Relaxed structures from a DFT study of the aqueous equilibrium [PtCl2(OH)2(H2O)2] ⇌ [PtCl2(OH)3(H2O)]⁻ + H⁺

They can include metastable forms and fragments. Learned potentials proposed many of the starting structures.

A dissolved species (2 Cl, 6 H, 4 O and 1 Pt atoms, singlet), relaxed in B3LYP-D4 in a continuum of water:
13
pbc="F F F"
Pt -0.154 -0.033 0.183
Cl -1.17 2.036 -0.278
Cl 0.861 -2.103 0.641
O -0.089 0.402 2.097
O -1.935 -0.847 0.338
O -0.177 -0.502 -1.879
O 1.756 0.846 -0.034
H -1.792 -1.737 0.701
H 0.497 -1.166 -2.118
H -0.595 1.226 2.201
H 2.098 1.118 0.839
H 1.736 1.659 -0.573
H -1.035 -0.901 -2.12

A dissolved species (2 Cl, 6 H, 4 O and 1 Pt atoms, singlet), relaxed in B3LYP-D4 in a continuum of water:
13
pbc="F F F"
Pt -0.258 -0.042 -0.079
Cl 1.131 1.029 -1.637
Cl -1.648 -1.127 1.484
O -1.696 1.251 -0.423
O -0.9 -1.268 -1.473
O 1.26 -1.441 0.382
O 0.45 1.254 1.434
H -1.41 1.776 -1.19
H -0.506 -0.958 -2.306
H 2.149 -1.114 0.148
H 1.133 -2.255 -0.143
H -0.125 2.042 1.481
H 0.419 0.852 2.323

A dissolved species (2 Cl, 6 H, 4 O and 1 Pt atoms, singlet), relaxed in B3LYP-D4 in a continuum of water:
13
pbc="F F F"
Pt -0.12 0.057 0.176
Cl -1.219 2.048 -0.429
Cl 0.978 -1.951 0.715
O 0.003 0.662 2.038
O -1.86 -0.789 0.511
O -0.187 -0.545 -1.855
O 1.741 0.984 -0.212
H -1.665 -1.703 0.777
H 0.383 -1.321 -2.018
H -0.816 0.356 2.462
H 2.214 1.2 0.614
H 1.634 1.833 -0.681
H -1.088 -0.831 -2.099

A dissolved species (2 Cl, 6 H, 4 O and 1 Pt atoms, singlet), relaxed in B3LYP-D4 in a continuum of water:
13
pbc="F F F"
Pt -0.186 -0.394 0.138
Cl -1.111 -2.25 -1.011
Cl 0.658 -1.713 1.818
O -1.872 -0.112 1.097
O -0.916 0.871 -1.374
O 1.588 -0.595 -0.998
O 0.575 1.247 0.989
H 1.022 0.973 1.806
H -1.863 1.049 -1.209
H -1.684 0.628 1.7
H 2 -1.478 -0.961
H 2.265 0.032 -0.681
H -0.476 1.742 -1.314

A dissolved species with 12 outer waters (2 Cl, 30 H, 16 O and 1 Pt atoms, singlet), relaxed in B3LYP-D4 in a continuum of water:
49
pbc="F F F"
Pt -0.255 -0.141 0.496
Cl -1.634 1.733 0.163
Cl 1.127 -2.021 0.804
O -0.042 0.279 2.431
O -1.87 -1.226 0.932
O -0.469 -0.591 -1.526
O 1.428 0.978 0.025
H -1.613 -1.825 1.658
H 0.357 -0.98 -1.961
H -0.778 0.873 2.72
H 1.797 1.401 0.861
H 1.279 1.724 -0.677
H -1.212 -1.263 -1.646
O -3.851 0.008 2.424
H -3.176 -0.366 1.807
H -3.879 -0.647 3.158
O -3.556 -1.874 4.483
H -2.587 -1.927 4.303
H -3.627 -1.477 5.365
O -0.94 -1.951 3.691
H -0.223 -2.549 3.945
H -0.507 -1.135 3.327
O 2.186 1.745 2.417
H 1.358 1.242 2.645
H 2.001 2.668 2.647
O 1.637 -1.471 -2.815
H 1.721 -2.434 -2.886
H 2.428 -1.154 -2.306
O 1.455 0.425 -4.803
H 1.523 -0.383 -4.241
H 1.514 0.119 -5.721
O -0.685 1.579 -3.394
H -0.027 1.213 -4.026
H -0.8 0.86 -2.742
O 3.528 -0.196 -1.384
H 4.238 -0.614 -0.874
H 2.88 0.145 -0.729
O 1.214 2.763 -1.785
H 2.02 2.561 -2.322
H 0.469 2.459 -2.361
O -2.498 -2.236 -1.451
H -2.268 -3.172 -1.559
H -2.412 -2.049 -0.478
O -2.095 1.758 3.588
H -2.806 1.189 3.194
H -2.07 1.508 4.523
O 3.35 1.871 -3.301
H 3.593 1.165 -2.666
H 2.776 1.412 -3.953

A dissolved species (2 Cl, 5 H, 4 O and 1 Pt atoms, charge -1, singlet), relaxed in B3LYP-D4 in a continuum of water:
12
pbc="F F F"
Pt -0.261 0.063 -0.369
Cl -2.008 1.672 -0.372
Cl 0.25 0.447 -2.658
O -1.543 -1.361 -0.824
O 1.212 -1.295 -0.297
O -0.546 -0.283 1.587
O 1.117 1.576 0.187
H -0.99 -2.158 -0.878
H 1.188 -1.624 0.617
H -1.46 -0.019 1.781
H 1.018 1.75 1.142
H 2.024 1.233 0.084

A dissolved species (2 Cl, 5 H, 4 O and 1 Pt atoms, charge -1, singlet), relaxed in B3LYP-D4 in a continuum of water:
12
pbc="F F F"
Pt -0.28 0.124 0.255
Cl -0.63 2.202 1.357
Cl -2.428 0.173 -0.762
O 0.524 1.159 -1.413
O 1.578 0.054 1.011
O -0.963 -0.881 1.803
O 0.122 -1.62 -0.646
H 0.252 2.096 -1.425
H 1.496 1.174 -1.321
H 1.895 -0.838 0.793
H -0.9 -1.809 1.52
H -0.666 -1.835 -1.172

A dissolved species (2 Cl, 5 H, 4 O and 1 Pt atoms, charge -1, singlet), relaxed in B3LYP-D4 in a continuum of water:
12
pbc="F F F"
Pt 0.17 0.149 -0.11
Cl 2.172 -0.375 1.014
Cl -1.871 0.629 -1.187
O -0.782 -1.421 0.953
O -0.285 1.481 1.342
O 0.613 -1.201 -1.551
O 1.079 1.578 -1.113
H -1.746 -1.28 1.004
H -0.667 -2.248 0.449
H 0.44 1.43 1.985
H -0.077 -1.108 -2.226
H 0.956 2.367 -0.559

A dissolved species (2 Cl, 1 H, 2 O and 1 Pt atoms, charge -1, singlet), relaxed in B3LYP-D4 in a continuum of water:
6
pbc="F F F"
Pt 0.094 -0.042 -0.421
Cl -0.088 2.236 0.145
Cl 0.284 -2.336 -0.918
O -0.24 -0.508 1.4
O 0.334 0.364 -2.152
H -0.385 0.287 1.947

A dissolved species (2 Cl, 5 H, 4 O and 1 Pt atoms, charge -1, singlet), relaxed in B3LYP-D4 in a continuum of water:
12
pbc="F F F"
Pt -0.238 -0.223 0.068
Cl -0.086 -1.969 1.646
Cl -0.316 1.528 -1.505
O -0.071 1.103 1.586
O -0.377 -1.603 -1.409
O 1.876 -0.276 -0.134
O -2.198 -0.202 0.237
H 2.281 0.298 0.543
H -2.364 0.374 1.001
H -0.556 -1.107 -2.222
H -0.112 1.983 1.179
H 2.161 0.095 -0.99

A dissolved species (2 Cl, 5 H, 4 O and 1 Pt atoms, charge -1, singlet), relaxed in B3LYP-D4 in a continuum of water:
12
pbc="F F F"
Pt -0.267 0.006 0.242
Cl -2.458 0.17 -0.655
Cl -1.083 -0.128 2.387
O 0.546 0.074 -1.7
O 1.632 -0.064 0.882
O -0.223 -2.01 0.098
O -0.12 2.023 0.285
H 0.457 0.981 -2.051
H 1.509 -0.062 -1.591
H 1.775 -0.996 1.118
H -0.751 -2.364 0.83
H -1.017 2.37 0.156

A dissolved species (2 Cl, 5 H, 4 O and 1 Pt atoms, charge -1, singlet), relaxed in B3LYP-D4 in a continuum of water:
12
pbc="F F F"
Pt 0.242 -0.261 0.024
Cl 1.542 -1.749 1.198
Cl 1.25 -0.893 -2.032
O -1.246 -1.598 -0.272
O 1.573 1.222 0.364
O -0.946 1.156 -0.984
O -0.727 0.319 1.68
H -0.942 -2.208 -0.962
H 2.41 0.807 0.624
H -1.438 1.635 -0.288
H -1.629 0.687 -1.502
H -0.091 0.882 2.151

A dissolved species (2 Cl, 5 H, 4 O and 1 Pt atoms, charge -1, singlet), relaxed in B3LYP-D4 in a continuum of water:
12
pbc="F F F"
Pt 0.194 0.002 -0.344
Cl -0.303 -2.056 -1.412
Cl 0.789 0.973 -2.342
O -0.345 -0.836 1.516
O -1.711 0.659 -0.504
O 0.622 1.669 0.684
O 2.093 -0.588 0.031
H 2.277 -1.331 -0.565
H -1.318 -0.909 1.561
H -0.124 2.268 0.52
H -2.068 0.321 -1.34
H -0.106 -0.173 2.194

A dissolved species with 12 outer waters (2 Cl, 29 H, 16 O and 1 Pt atoms, charge -1, singlet), relaxed in B3LYP-D4 in a continuum of water:
48
pbc="F F F"
Pt -1.405 0.365 -0.504
Cl -1.84 2.412 0.584
Cl -3.206 0.687 -2.011
O -0.105 1.238 -1.855
O 0.133 0.119 0.76
O -2.583 -0.583 0.796
O -0.982 -1.423 -1.353
H 0.002 2.243 -1.805
H 0.811 0.836 -1.768
H 0.577 -0.696 0.475
H -3.03 -1.293 0.292
H -0.913 -1.288 -2.321
O 3.199 -0.374 2.333
H 3.015 0.467 1.85
H 4.083 -0.273 2.715
O -1.198 -2.385 2.411
H -0.563 -1.832 2.912
H -1.689 -1.725 1.861
O 0.527 -0.336 3.401
H 0.259 -0.051 2.492
H 1.493 -0.452 3.3
O 1.535 4.327 0.458
H 2.34 4.861 0.381
H 1.85 3.401 0.623
O -4.586 0.633 2.164
H -5.083 -0.132 2.489
H -3.839 0.239 1.641
O -3.198 -2.895 -0.879
H -2.347 -2.452 -1.136
H -2.927 -3.641 -0.323
O 2.257 1.717 0.764
H 2.615 1.468 -0.109
H 1.39 1.218 0.774
O -1.278 -0.851 -4.146
H -1.964 -0.255 -3.789
H -0.582 -0.254 -4.46
O 0.254 3.827 -1.886
H 0.738 4.083 -1.056
H 0.867 4.028 -2.609
O 0.346 -3.203 0.208
H -0.137 -3.005 1.045
H -0.109 -2.62 -0.449
O 2.766 -1.899 -0.003
H 2.956 -1.464 0.857
H 1.941 -2.427 0.14
O 2.342 0.21 -1.661
H 2.79 0.035 -2.502
H 2.476 -0.604 -1.102

A dissolved species with 12 outer waters (2 Cl, 29 H, 16 O and 1 Pt atoms, charge -1, singlet), relaxed in B3LYP-D4 in a continuum of water:
48
pbc="F F F"
Pt -0.817 -0.122 -0.076
Cl -1.726 1.369 1.523
Cl -2.806 -0.05 -1.357
O -0.065 1.426 -1.23
O 0.899 -0.175 0.982
O -1.532 -1.623 1.015
O 0.014 -1.438 -1.363
H -0.075 2.326 -0.773
H 0.878 1.258 -1.551
H 1.285 -1.052 0.822
H -1.37 -2.453 0.521
H -0.243 -1.173 -2.272
O -0.857 -0.481 -3.9
H -1.641 -0.136 -3.431
H -1.206 -1.13 -4.531
O 1.235 1.123 -4.757
H 0.425 0.616 -4.514
H 0.916 2 -5.017
O 2.339 1.078 -2.244
H 2.054 1.141 -3.189
H 2.565 0.126 -2.096
O 2.103 4.024 1.333
H 2.464 3.14 1.052
H 2.719 4.679 0.972
O -3.412 -1.196 4.552
H -2.473 -1.411 4.305
H -3.688 -1.915 5.139
O -4.162 -1.57 1.828
H -3.249 -1.549 1.453
H -4.015 -1.451 2.79
O 2.914 1.578 0.52
H 2.933 1.627 -0.453
H 2.161 0.955 0.697
O 1.004 0.234 3.647
H 0.966 0.127 2.659
H 1.891 -0.064 3.897
O -0.924 -1.799 3.652
H -0.24 -1.109 3.803
H -1.096 -1.748 2.675
O 2.679 -1.544 -1.545
H 1.687 -1.572 -1.444
H 2.884 -2.187 -2.239
O -0.233 3.754 -0.026
H 0.613 3.93 0.465
H -0.85 3.441 0.66
O -0.838 -3.869 -0.673
H -1.608 -4.112 -1.208
H -0.5 -3.023 -1.075
